Relaxed point defects in NdZnAsO (P63mc)

Each is one defect in a periodic cell, named by the atoms that it adds and removes. Nearby atoms may have rearranged, and its site needn't be the most stable one. Unless it was free, the lattice is the bulk crystal's, which may come from another functional.

Zn in place of one O atom (As14Nd14O13Zn15, charge +2), loosely relaxed in r2SCAN:
56
Lattice="2.0225 10.5091 0 -8.0899 7.006 0 -2.0225 3.503 10.7034" pbc="T T T"
Zn -2.013 3.509 0.143
Zn -4.062 6.995 0.134
Zn 0.006 7.021 0.137
Zn -6.033 10.43 0.141
Zn -1.967 10.567 0.132
Zn -4.127 14.024 0.128
As -2.015 5.847 0.811
As -3.953 9.337 0.798
As -6.101 12.768 0.805
As -2.061 12.912 0.788
As 0.001 2.234 0.881
As -6.132 5.871 0.907
As 0.081 9.384 0.903
Zn -6.072 17.529 2.288
Nd -4.048 11.677 2.921
Nd -0.052 4.605 2.974
Nd -4.073 4.754 2.987
Nd -1.931 8.158 2.978
Nd -5.705 8.374 2.999
Nd -0.362 11.879 2.998
Nd -6.056 14.783 3.011
O -2.114 3.601 3.489
O -0.034 6.881 3.496
O -3.907 7.042 3.505
O -2.129 10.482 3.479
O -6.039 10.599 3.471
O -3.972 13.934 3.491
Zn -6.065 17.525 5.007
Zn -2.046 3.503 5.528
Zn -4.013 7.03 5.545
Zn -6.062 10.509 5.502
Zn -2.035 10.5 5.512
Zn -8.075 13.996 5.537
Zn -4.049 13.997 5.527
As -6.118 8.14 6.069
As 0.047 11.63 6.05
As -6.069 15.258 6.07
As -4.068 4.693 6.173
As -2.002 8.186 6.201
As -8.091 11.667 6.164
As -4.057 11.664 6.197
Nd -2.027 5.854 8.236
Nd -8.075 9.317 8.184
Nd -2.058 12.852 8.196
Nd -4.033 9.348 8.334
Nd -6.079 12.819 8.3
Nd -8.097 16.349 8.3
Nd -4.05 16.353 8.295
O -2.019 3.473 8.655
O -4.034 7.004 8.83
O -6.094 10.477 8.821
O -2 10.554 8.825
O -8.09 13.989 8.832
O -4.025 14.018 8.827
O -6.082 17.542 8.826
Zn -2.019 3.48 10.55

Zn in place of one O atom (As14Nd14O13Zn15, charge -2), loosely relaxed in r2SCAN:
56
Lattice="2.0225 10.5091 0 -8.0899 7.006 0 -2.0225 3.503 10.7034" pbc="T T T"
Zn -2.032 3.555 0.024
Zn -0.042 6.999 0.033
Zn -2.011 10.518 0.049
Zn -4.117 7.024 0.143
Zn -6.104 10.494 0.077
Zn 1.923 10.549 0.059
Zn -4.09 14.074 0.146
As -0.049 2.382 0.703
As -2.064 5.857 0.733
As -0.042 9.3 0.702
As -4.028 9.379 0.709
As -6.095 12.819 0.72
As -2.038 12.871 0.698
As -6.176 5.916 0.935
Zn -5.821 17.472 2.699
Nd -0.048 4.62 2.892
Nd -4.1 4.681 2.944
Nd -1.987 8.208 2.884
Nd -4.003 11.649 2.867
Nd -0.156 11.797 2.874
Nd -6.111 14.774 3.019
Nd -5.632 8.436 3.08
O -2.041 10.494 3.419
O -2.05 3.603 3.46
O -3.834 6.929 3.486
O -0.131 6.9 3.483
O -6.103 10.652 3.481
O -3.966 13.924 3.484
Zn -5.88 17.384 5.105
Zn -1.982 10.53 5.438
Zn -2.043 3.458 5.471
Zn -3.992 7.003 5.496
Zn -0.051 6.978 5.501
Zn -6.079 10.55 5.494
Zn -4.044 13.986 5.497
As 0.117 11.605 6.033
As -6.053 8.188 6.145
As -4.051 4.667 6.168
As -2.015 8.213 6.181
As -8.124 11.668 6.181
As -4.026 11.653 6.17
As -6.089 15.146 6.159
Nd -8.123 9.338 8.227
Nd -8.083 16.351 8.249
Nd -4.087 16.366 8.232
Nd -2.049 5.862 8.286
Nd -4.081 9.352 8.283
Nd -6.084 12.842 8.279
Nd -2.046 12.843 8.26
O -2.038 3.495 8.745
O -4.101 7.03 8.709
O -2.002 10.493 8.719
O -4.06 14.03 8.733
O -6.129 10.498 8.818
O -8.091 14.021 8.764
O -6.081 17.573 8.822

Zn in place of one O atom (As14Nd14O13Zn15, charge -4), loosely relaxed in r2SCAN:
56
Lattice="2.0225 10.5091 0 -8.0899 7.006 0 -2.0225 3.503 10.7034" pbc="T T T"
Zn -4.006 7.012 0.014
Zn -2.011 3.515 0.056
Zn -0.026 7.024 0.056
Zn -6.086 10.516 0.075
Zn -1.974 10.505 0.075
Zn -4.03 14.018 0.063
Zn -8.037 6.997 0.174
As -0.001 2.362 0.723
As -5.97 5.818 0.663
As -2.009 5.836 0.722
As -4.009 9.367 0.691
As -6.061 12.85 0.683
As -2.021 12.848 0.693
As 0.017 9.327 0.76
Nd -4.074 4.639 2.917
Nd 0.049 4.658 2.873
Nd -2.022 8.197 2.889
Nd -5.781 8.29 2.936
Nd -4.052 11.717 2.883
Zn -6.128 17.528 2.875
Nd -0.336 11.895 3.034
Nd -6.119 14.843 2.991
O -6.054 10.546 3.44
O -1.976 3.697 3.487
O -3.906 6.915 3.471
O -0.173 6.924 3.479
O -2.139 10.44 3.484
O -3.975 14.035 3.481
Zn -6.128 17.483 5.212
Zn -6.063 10.511 5.444
Zn -2.025 3.522 5.487
Zn -4.044 6.995 5.475
Zn -2.031 10.501 5.488
Zn -8.124 13.963 5.479
Zn -4.054 14.01 5.481
As -6.1 8.162 6.12
As -6.106 15.168 6.148
As -4.056 4.672 6.179
As -2.03 8.17 6.178
As -8.088 11.659 6.194
As -4.047 11.679 6.158
As -0.012 11.692 6.177
Nd -8.088 16.343 8.227
Nd -4.067 16.362 8.198
Nd -2.021 5.837 8.32
Nd -8.094 9.306 8.266
Nd -4.069 9.337 8.253
Nd -2.007 12.842 8.311
Nd -6.048 12.872 8.259
O -4.058 7.009 8.738
O -2.02 10.491 8.738
O -6.026 10.561 8.701
O -6.078 17.471 8.74
O -2.019 3.514 8.798
O -8.073 14.02 8.76
O -4.025 14.034 8.75

Zn in place of one O atom (As14Nd14O13Zn15, charge +1, atomic moments summing to 0.6 μB), loosely relaxed in r2SCAN:
56
Lattice="2.0225 10.5091 0 -8.0899 7.006 0 -2.0225 3.503 10.7034" pbc="T T T"
Zn -2.009 3.509 0.125
Zn -4.072 7.004 0.137
Zn -0.009 7.027 0.136
Zn -6.064 10.438 0.129
Zn -1.963 10.552 0.112
Zn -4.119 14.03 0.136
As -2.026 5.843 0.794
As -3.968 9.354 0.759
As -6.102 12.775 0.77
As -2.051 12.896 0.772
As -0.007 2.249 0.85
As -6.129 5.871 0.918
As 0.063 9.369 0.874
Zn -5.946 17.443 2.413
Nd -4.049 11.689 2.901
Nd -0.058 4.613 2.956
Nd -4.064 4.748 2.975
Nd -1.95 8.183 2.956
Nd -5.679 8.421 3.023
Nd -0.288 11.843 2.955
Nd -6.084 14.72 3.046
O -2.111 3.576 3.483
O -0.1 6.885 3.512
O -3.893 7.012 3.509
O -2.103 10.512 3.465
O -6.077 10.627 3.473
O -3.935 13.941 3.497
Zn -6.04 17.51 5.005
Zn -2.051 3.489 5.519
Zn -4.007 7.029 5.542
Zn -6.074 10.532 5.501
Zn -2.023 10.513 5.495
Zn -8.095 14.001 5.543
Zn -4.04 13.993 5.525
As 0.063 11.624 6.046
As -6.108 8.152 6.081
As -6.068 15.241 6.089
As -4.062 4.691 6.183
As -2.009 8.201 6.208
As -8.11 11.671 6.176
As -4.049 11.66 6.196
Nd -8.085 9.322 8.203
Nd -2.057 12.848 8.228
Nd -2.033 5.856 8.265
Nd -4.046 9.349 8.332
Nd -6.077 12.831 8.295
Nd -8.104 16.351 8.301
Nd -4.062 16.363 8.288
O -2.022 3.474 8.696
O -4.05 7.006 8.809
O -6.105 10.485 8.818
O -2.007 10.54 8.816
O -8.089 13.998 8.813
O -4.028 14.028 8.801
O -6.085 17.55 8.826
Zn -0.015 13.994 10.613

Zn in place of one O atom (As14Nd14O13Zn15, charge -1, atomic moments summing to 0.5 μB), loosely relaxed in r2SCAN:
56
Lattice="2.0225 10.5091 0 -8.0899 7.006 0 -2.0225 3.503 10.7034" pbc="T T T"
Zn -2.024 3.533 0.043
Zn 1.944 10.53 0.021
Zn -4.104 7.022 0.133
Zn -0.034 7.013 0.061
Zn -6.094 10.474 0.075
Zn -2 10.537 0.061
Zn -4.104 14.069 0.133
As -0.03 2.341 0.742
As -2.054 5.847 0.739
As -4.009 9.375 0.699
As -6.097 12.802 0.716
As -2.044 12.887 0.713
As -0.016 9.326 0.752
As -6.16 5.906 0.927
Zn -5.801 17.445 2.643
Nd -0.054 4.618 2.901
Nd -4.075 4.697 2.949
Nd -1.98 8.211 2.892
Nd -4.012 11.655 2.866
Nd -0.177 11.8 2.889
Nd -6.104 14.732 3.031
Nd -5.61 8.461 3.066
O -2.049 10.509 3.424
O -2.07 3.584 3.464
O -3.852 6.944 3.483
O -0.132 6.896 3.483
O -6.102 10.661 3.474
O -3.953 13.925 3.481
Zn -5.969 17.443 5.071
Zn -2.002 10.519 5.448
Zn -2.046 3.467 5.483
Zn -3.997 7.005 5.498
Zn -0.045 6.983 5.503
Zn -6.081 10.549 5.492
Zn -4.039 13.987 5.499
As 0.087 11.615 6.038
As -6.076 8.172 6.112
As -6.084 15.177 6.116
As -4.054 4.674 6.171
As -2.017 8.206 6.182
As -8.125 11.67 6.176
As -4.033 11.657 6.174
Nd -8.117 9.341 8.222
Nd -4.084 16.369 8.242
Nd -2.045 5.857 8.278
Nd -4.073 9.353 8.284
Nd -6.079 12.838 8.269
Nd -2.058 12.844 8.256
Nd -8.097 16.35 8.26
O -2.037 3.485 8.737
O -4.088 7.021 8.728
O -2.007 10.506 8.745
O -4.051 14.036 8.746
O -6.126 10.491 8.808
O -8.087 14.014 8.759
O -6.085 17.57 8.809

Zn in place of one O atom (As14Nd14O13Zn15, charge -3, atomic moments summing to 0.5 μB), loosely relaxed in r2SCAN:
56
Lattice="2.0225 10.5091 0 -8.0899 7.006 0 -2.0225 3.503 10.7034" pbc="T T T"
Zn -4.036 6.999 0.021
Zn -2.021 3.527 0.052
Zn -0.016 7.01 0.076
Zn -6.089 10.497 0.073
Zn -1.985 10.505 0.073
Zn -4.028 14.017 0.059
Zn -6.053 17.513 0.145
As -0.015 2.359 0.745
As -6.013 5.821 0.697
As -2.022 5.847 0.73
As -4.015 9.351 0.678
As -6.055 12.824 0.692
As -2.015 12.841 0.719
As 0.006 9.322 0.771
Zn -5.93 17.423 2.843
Nd -4.087 4.695 2.904
Nd -0.02 4.655 2.895
Nd -2.025 8.235 2.9
Nd -4.073 11.646 2.881
Nd -5.717 8.366 2.988
Nd -0.175 11.819 2.956
Nd -6.094 14.765 3.01
O -2.057 3.629 3.474
O -3.892 6.923 3.469
O -0.176 6.928 3.471
O -2.063 10.533 3.455
O -6.112 10.599 3.456
O -3.925 13.95 3.473
Zn -6.139 17.537 5.2
Zn -2.044 3.514 5.486
Zn -4.035 7.005 5.482
Zn -6.077 10.529 5.472
Zn -2.019 10.523 5.466
Zn -8.127 13.975 5.479
Zn -4.045 14.002 5.484
As -6.093 8.173 6.13
As -6.099 15.185 6.126
As -4.062 4.679 6.178
As -2.03 8.192 6.167
As -8.116 11.669 6.187
As -4.044 11.675 6.164
As -0.015 11.698 6.182
Nd -6.063 12.872 8.246
Nd -8.098 16.348 8.226
Nd -4.076 16.368 8.206
Nd -2.036 5.84 8.307
Nd -8.101 9.319 8.265
Nd -4.067 9.347 8.261
Nd -2.027 12.844 8.313
O -4.066 7.014 8.738
O -6.047 10.545 8.703
O -6.082 17.484 8.738
O -2.029 3.52 8.796
O -2.017 10.504 8.755
O -8.09 14.014 8.754
O -4.044 14.04 8.753

Zn in place of one As atom (As13Nd14O14Zn15, charge +1, atomic moments summing to 1 μB), loosely relaxed in r2SCAN:
56
Lattice="2.0225 10.5091 0 -8.0899 7.006 0 -2.0225 3.503 10.7034" pbc="T T T"
Zn -8.003 6.961 0.04
Zn -5.974 10.496 0.031
Zn -2.004 3.552 0.085
Zn -4.041 6.977 0.086
Zn 0.023 7.057 0.089
Zn -2.01 10.52 0.078
Zn -4.047 13.938 0.088
Zn -0.001 2.333 0.789
As -6.061 5.787 0.794
As -1.986 5.878 0.804
As -4.039 9.318 0.793
As 0.047 9.422 0.789
As -6.118 12.778 0.789
As -1.984 12.837 0.797
Nd -4.051 4.668 2.937
Nd -4.061 11.674 2.932
Nd -6.079 15.187 2.942
Nd -0.026 4.692 2.987
Nd -6.069 8.162 2.97
Nd -2.036 8.178 2.955
Nd -0.028 11.683 2.999
O -4.043 6.998 3.449
O -0.014 7.029 3.447
O -6.085 10.501 3.419
O -2.048 10.508 3.44
O -4.061 14.009 3.415
O -6.078 17.512 3.441
O -2.042 3.514 3.465
Zn -6.076 10.504 5.44
Zn -4.063 14.008 5.434
Zn -2.03 3.506 5.486
Zn -4.052 7 5.475
Zn -2.041 10.513 5.465
Zn -8.102 14.022 5.474
Zn -6.074 17.509 5.464
As -4.071 4.669 6.137
As -6.079 8.176 6.144
As -2.041 8.186 6.143
As -8.094 11.684 6.137
As -4.064 11.681 6.133
As -0.017 11.674 6.146
As -6.076 15.182 6.143
Nd -2.039 5.851 8.216
Nd -8.092 9.332 8.264
Nd -4.052 9.351 8.275
Nd -6.074 12.827 8.258
Nd -2.04 12.857 8.265
Nd -8.117 16.356 8.259
Nd -4.056 16.355 8.277
O -2.014 3.514 8.756
O -4.058 7.026 8.778
O -6.072 10.498 8.777
O -2.024 10.534 8.782
O -8.091 14.006 8.758
O -4.059 14.014 8.774
O -6.085 17.502 8.788

Zn in place of one As atom (As13Nd14O14Zn15, charge +3), relaxed in r2SCAN:
56
Lattice="2.0225 10.5091 0 -8.0899 7.006 0 -2.0225 3.503 10.7034" pbc="T T T"
Zn -2.267 3.654 0.023
Zn -5.887 10.616 0.041
Zn -6.068 17.291 0.032
Zn -4.03 6.973 0.073
Zn 0.033 7.06 0.065
Zn -2.055 10.493 0.062
Zn -4.026 13.975 0.079
Zn -0.017 2.348 0.679
As -6.067 5.833 0.814
As -1.945 5.87 0.824
As -4.078 9.304 0.821
As -0.025 9.395 0.821
As -6.097 12.841 0.816
As -2.002 12.788 0.833
Nd -4.029 4.637 2.976
Nd 0.006 4.771 3.044
Nd -2.03 8.178 3.006
Nd -4.087 11.671 2.975
Nd -6.056 15.217 2.975
Nd -5.986 8.12 3.064
Nd -0.086 11.627 3.057
O -1.948 3.462 3.396
O -6.137 10.459 3.399
O -4.055 14.013 3.42
O -6.068 17.592 3.399
O -4.017 6.969 3.467
O 0.008 7.055 3.467
O -2.076 10.503 3.466
Zn -1.998 3.482 5.432
Zn -6.071 10.474 5.438
Zn -4.074 14.008 5.435
Zn -6.068 17.534 5.444
Zn -4.035 6.98 5.491
Zn -2.053 10.541 5.495
Zn -8.07 14.044 5.492
As -4.053 4.636 6.102
As -2.03 8.202 6.132
As -8.076 11.676 6.121
As -4.084 11.683 6.135
As -6.065 15.206 6.145
As -6.064 8.163 6.159
As -0.005 11.68 6.157
Nd -2.024 5.839 8.035
Nd -4.029 9.359 8.24
Nd -6.085 12.822 8.243
Nd -2.054 12.867 8.238
Nd -4.065 16.324 8.233
Nd -8.078 9.338 8.251
Nd -8.111 16.364 8.252
O -2.012 3.581 8.803
O -3.991 6.975 8.812
O -6.054 10.495 8.778
O -2.017 10.547 8.772
O -8.154 13.974 8.803
O -4.074 14.002 8.772
O -6.062 17.51 8.791

Zn in place of one As atom (As13Nd14O14Zn15, charge -1), loosely relaxed in r2SCAN:
56
Lattice="2.0225 10.5091 0 -8.0899 7.006 0 -2.0225 3.503 10.7034" pbc="T T T"
Zn -1.844 3.563 0.097
Zn -4.054 7.011 0.124
Zn -7.864 7.107 0.094
Zn 0.046 7.059 0.127
Zn -1.989 10.52 0.128
Zn -4.06 13.891 0.106
As -6.117 12.693 0.744
As -6.034 5.733 0.79
As -2.011 5.913 0.781
As -4.054 9.354 0.767
As 0.117 9.455 0.772
As -1.953 12.866 0.772
Zn -0.056 2.314 0.942
Nd -0.058 4.62 2.922
Nd -4.063 4.682 2.914
Nd -6.143 8.176 2.911
Nd -2.043 8.179 2.901
Nd -4.044 11.663 2.9
Nd -6.085 15.158 2.921
Nd 0.051 11.722 2.961
O -4.039 7.001 3.42
O -0.026 7.032 3.41
O -6.063 10.512 3.418
O -2.058 10.497 3.418
O -4.065 13.993 3.416
O -2.106 3.545 3.493
O -6.075 17.428 3.489
Zn -4.063 7.012 5.435
Zn -0.025 7.008 5.431
Zn -6.077 10.514 5.434
Zn -2.033 10.507 5.431
Zn -4.055 14.007 5.44
Zn -2.051 3.522 5.499
Zn -6.072 17.486 5.491
As -6.084 8.184 6.145
As -2.048 8.185 6.135
As -8.1 11.686 6.134
As -4.052 11.681 6.141
As -0.02 11.678 6.148
As -6.083 15.16 6.149
As -4.087 4.688 6.164
Nd -2.052 5.873 8.302
Nd -8.1 9.34 8.29
Nd -4.064 9.367 8.307
Nd -6.062 12.851 8.274
Nd -2.02 12.87 8.302
Nd -8.118 16.349 8.266
Nd -4.053 16.365 8.311
O -4.09 7.063 8.743
O -8.062 14.025 8.681
O -2.005 3.51 8.766
O -6.091 10.517 8.794
O -2.021 10.543 8.799
O -4.037 14.021 8.801
O -6.093 17.5 8.787
Zn -8.195 13.804 10.662

Zn in place of one As atom (As13Nd14O14Zn15, charge -3), loosely relaxed in r2SCAN:
56
Lattice="2.0225 10.5091 0 -8.0899 7.006 0 -2.0225 3.503 10.7034" pbc="T T T"
Zn -1.915 3.433 0.114
Zn -4.062 7.046 0.131
Zn -0.031 6.969 0.133
Zn -8.083 7.126 0.13
Zn -6.184 10.458 0.124
Zn -1.98 10.51 0.137
Zn -4.044 14.016 0.095
As -6.057 5.82 0.765
As -2.068 5.831 0.766
As 0.029 9.3 0.768
As -4.019 9.382 0.762
As -2.037 12.849 0.768
As -6.047 12.859 0.757
Zn 0.002 2.33 0.893
Nd 0.007 4.55 2.777
Nd -6.178 8.242 2.778
Nd 0.13 11.738 2.772
Nd -4.057 4.694 2.908
Nd -2.021 8.175 2.88
Nd -4.006 11.675 2.902
Nd -6.076 15.142 2.901
O -2.101 3.547 3.45
O -4.016 6.995 3.421
O -0.013 7.053 3.426
O -2.056 10.488 3.425
O -5.996 10.556 3.451
O -4.049 14.006 3.453
O -6.067 17.422 3.459
Zn -2.032 3.512 5.449
Zn -4.056 7.017 5.424
Zn -0.024 6.987 5.429
Zn -6.076 10.523 5.448
Zn -2.01 10.486 5.428
Zn -4.034 14.008 5.478
Zn -6.071 17.497 5.454
As -6.082 8.183 6.138
As -0.01 11.677 6.138
As -4.056 4.689 6.178
As -2.036 8.167 6.174
As -8.103 11.679 6.161
As -4.039 11.673 6.17
As -6.081 15.163 6.161
Nd -4.072 9.335 8.305
Nd -8.112 9.353 8.3
Nd -2.021 12.837 8.309
Nd -6.081 12.862 8.309
Nd -8.106 16.346 8.295
Nd -4.053 16.354 8.301
Nd -2.031 5.845 8.474
O -2.029 3.451 8.753
O -4.107 7.037 8.758
O -6.083 10.528 8.795
O -2.035 10.492 8.798
O -8.047 14.047 8.76
O -4.029 14.02 8.798
O -6.069 17.519 8.765

Zn in place of one As atom (As13Nd14O14Zn15, charge +2, atomic moments summing to 0.5 μB), loosely relaxed in r2SCAN:
56
Lattice="2.0225 10.5091 0 -8.0899 7.006 0 -2.0225 3.503 10.7034" pbc="T T T"
Zn -2.004 3.534 0.004
Zn -4.031 6.967 0.079
Zn 0.016 7.055 0.085
Zn -2.024 10.532 0.077
Zn -5.892 10.586 0.078
Zn -4.019 13.948 0.083
Zn -6.031 17.334 0.095
Zn 0.034 2.306 0.702
As -6.051 5.794 0.812
As -1.967 5.845 0.795
As -4.041 9.305 0.806
As -0.005 9.394 0.82
As -6.099 12.832 0.81
As -1.961 12.833 0.802
Nd -4.024 4.644 2.945
Nd -4.069 11.671 2.949
Nd 0.001 4.758 3.002
Nd -6.03 8.137 2.999
Nd -2.039 8.167 2.977
Nd -0.072 11.623 3.015
Nd -6.06 15.202 2.965
O -1.945 3.456 3.394
O -6.118 10.49 3.409
O -4.051 14.008 3.416
O -6.082 17.545 3.432
O -4.032 6.978 3.451
O -0.001 7.04 3.459
O -2.061 10.5 3.463
Zn -2.008 3.486 5.43
Zn -6.085 10.499 5.438
Zn -4.069 14.011 5.433
Zn -4.053 6.992 5.478
Zn -2.055 10.535 5.493
Zn -8.1 14.032 5.486
Zn -6.08 17.521 5.464
As -4.054 4.647 6.104
As -6.083 8.178 6.142
As -2.042 8.201 6.132
As -8.099 11.684 6.131
As -4.084 11.689 6.135
As -6.082 15.188 6.148
As -0.018 11.683 6.156
Nd -2.07 5.87 8.111
Nd -8.101 9.348 8.271
Nd -4.058 9.368 8.257
Nd -6.088 12.834 8.261
Nd -2.049 12.879 8.269
Nd -4.077 16.349 8.253
Nd -8.133 16.36 8.269
O -4.071 7.026 8.723
O -2.016 3.592 8.836
O -6.083 10.507 8.777
O -2.025 10.553 8.785
O -8.153 13.977 8.824
O -4.066 14.009 8.78
O -6.092 17.512 8.788

Zn in place of one As atom (As13Nd14O14Zn15, charge -2, atomic moments summing to 0.5 μB), loosely relaxed in r2SCAN:
56
Lattice="2.0225 10.5091 0 -8.0899 7.006 0 -2.0225 3.503 10.7034" pbc="T T T"
Zn -0.022 6.97 0.115
Zn -4.063 7.057 0.12
Zn -6.161 10.471 0.106
Zn -1.982 10.512 0.132
Zn -4.04 14.001 0.091
Zn -1.941 3.482 0.154
Zn -8.071 7.043 0.199
Zn -0.003 2.314 0.806
As -6.037 5.801 0.782
As -2.07 5.857 0.776
As 0.013 9.287 0.789
As -4.013 9.383 0.772
As -2.038 12.846 0.781
As -6.047 12.865 0.763
Nd -0.005 4.624 2.779
Nd -6.116 8.195 2.789
Nd 0.052 11.696 2.803
Nd -4.053 4.674 2.911
Nd -2.03 8.169 2.881
Nd -4.028 11.662 2.896
Nd -6.069 15.156 2.911
O -2.056 3.522 3.436
O -4.049 6.999 3.414
O -0.012 7.007 3.416
O -6.061 10.524 3.427
O -2.044 10.491 3.419
O -4.049 13.998 3.447
O -6.069 17.464 3.455
Zn -2.025 3.51 5.445
Zn -4.063 7.018 5.426
Zn -6.083 10.518 5.439
Zn -2.01 10.495 5.43
Zn -8.11 13.994 5.432
Zn -4.033 14.007 5.473
Zn -6.067 17.504 5.457
As -6.083 8.186 6.141
As -4.045 11.67 6.148
As -0.009 11.683 6.143
As -6.08 15.168 6.145
As -4.046 4.69 6.167
As -2.037 8.167 6.156
As -8.106 11.68 6.163
Nd -4.075 9.344 8.3
Nd -8.108 9.36 8.308
Nd -2.02 12.848 8.311
Nd -6.071 12.87 8.302
Nd -8.102 16.351 8.285
Nd -4.045 16.365 8.304
Nd -2.025 5.854 8.438
O -2.026 3.48 8.815
O -4.083 7.04 8.789
O -6.084 10.533 8.794
O -2.037 10.502 8.788
O -4.022 14.028 8.798
O -8.048 14.051 8.762
O -6.066 17.522 8.766

Zn in place of one Nd atom (As14Nd13O14Zn15, charge -1), relaxed in r2SCAN:
56
Lattice="2.0225 10.5091 0 -8.0899 7.006 0 -2.0225 3.503 10.7034" pbc="T T T"
Zn -2.028 3.523 0.13
Zn -8.018 6.996 0.076
Zn -4.129 7.015 0.081
Zn -0.014 7.019 0.084
Zn -6.062 10.533 0.108
Zn -1.987 10.519 0.094
Zn -4.043 14.025 0.064
As 0.011 2.337 0.789
As -6.064 5.81 0.829
As -2.052 5.877 0.767
As -4.029 9.358 0.779
As 0.041 9.357 0.781
As -2.006 12.844 0.827
As -6.087 12.862 0.823
Nd -4.042 4.674 2.926
Nd 0.018 4.678 2.9
Nd -6.061 8.16 2.94
Nd -2.021 8.178 2.928
Nd -4.04 11.687 2.917
Nd -6.053 15.184 2.947
Nd 0.008 11.676 2.953
O -2.006 3.518 3.412
O -4.035 7.013 3.411
O -0.026 6.999 3.446
O -6.067 10.511 3.419
O -2.033 10.506 3.415
O -4.036 14.009 3.439
O -6.064 17.523 3.448
Zn -2.02 3.494 5.435
Zn -4.084 7.016 5.437
Zn -6.046 10.499 5.439
Zn -2.004 10.528 5.447
Zn -0.023 7.04 5.473
Zn -4.035 14.013 5.46
Zn -6.069 17.552 5.498
As -4.03 4.68 6.13
As -2.067 8.189 6.134
As -8.086 11.679 6.115
As -0.001 11.697 6.15
As -6.072 15.186 6.103
As -6.081 8.194 6.16
As -4.043 11.688 6.151
Zn -8.093 10.254 8.167
Nd -2.047 5.927 8.274
Nd -4.149 9.388 8.279
Nd -6.043 12.94 8.271
Nd -1.929 12.86 8.266
Nd -8.1 16.377 8.264
Nd -4.061 16.365 8.269
O -1.877 3.577 8.766
O -4.044 7.063 8.806
O -2.067 10.545 8.775
O -6.22 10.598 8.766
O -8.094 14.032 8.781
O -3.986 14.011 8.773
O -6.071 17.121 8.855

Zn in place of one Nd atom (As14Nd13O14Zn15, charge -2, atomic moments summing to 0.6 μB), relaxed in r2SCAN:
56
Lattice="2.0225 10.5091 0 -8.0899 7.006 0 -2.0225 3.503 10.7034" pbc="T T T"
Zn -2.009 3.516 0.136
Zn -8.061 7.018 0.062
Zn -4.08 7.018 0.058
Zn -0.01 7.022 0.137
Zn -6.071 10.548 0.138
Zn -2.014 10.533 0.126
Zn -4.031 14.08 0.052
As 0.017 2.359 0.847
As -6.064 5.865 0.81
As -2.027 5.851 0.83
As -4.043 9.373 0.826
As 0.004 9.356 0.828
As -6.063 12.881 0.835
As -2.008 12.864 0.829
Nd -4.054 4.707 2.913
Nd 0.007 4.689 2.936
Nd -6.066 8.186 2.923
Nd -2.012 8.198 2.916
Nd -4.039 11.699 2.923
Nd 0.014 11.704 2.936
Nd -6.051 15.205 2.922
O -2.028 3.528 3.432
O -0.01 7.024 3.418
O -4.045 7.05 3.417
O -6.068 10.528 3.439
O -2.015 10.535 3.418
O -4.045 14.031 3.411
O -6.068 17.541 3.44
Zn -2.042 3.531 5.448
Zn -4.045 7.043 5.435
Zn -2.002 10.536 5.439
Zn -8.106 14.013 5.434
Zn -4.051 14.026 5.431
Zn -6.057 10.527 5.454
Zn -6.07 17.518 5.464
As -4.068 4.712 6.087
As -2.027 8.202 6.113
As -4.038 11.703 6.099
As -6.083 15.18 6.091
As -6.085 8.2 6.172
As -8.1 11.678 6.17
As 0.012 11.719 6.172
Zn -8.045 9.393 7.636
Nd -2.052 5.872 8.282
Nd -4.038 9.392 8.295
Nd -6.066 12.892 8.296
Nd -2.041 12.874 8.286
Nd -8.084 16.358 8.293
Nd -4.034 16.359 8.29
O -4.038 7.051 8.819
O -2.015 10.529 8.82
O -5.723 10.75 8.849
O -8.107 14.041 8.821
O -4.045 14.037 8.8
O -2.419 3.755 8.869
O -6.054 17.108 8.856
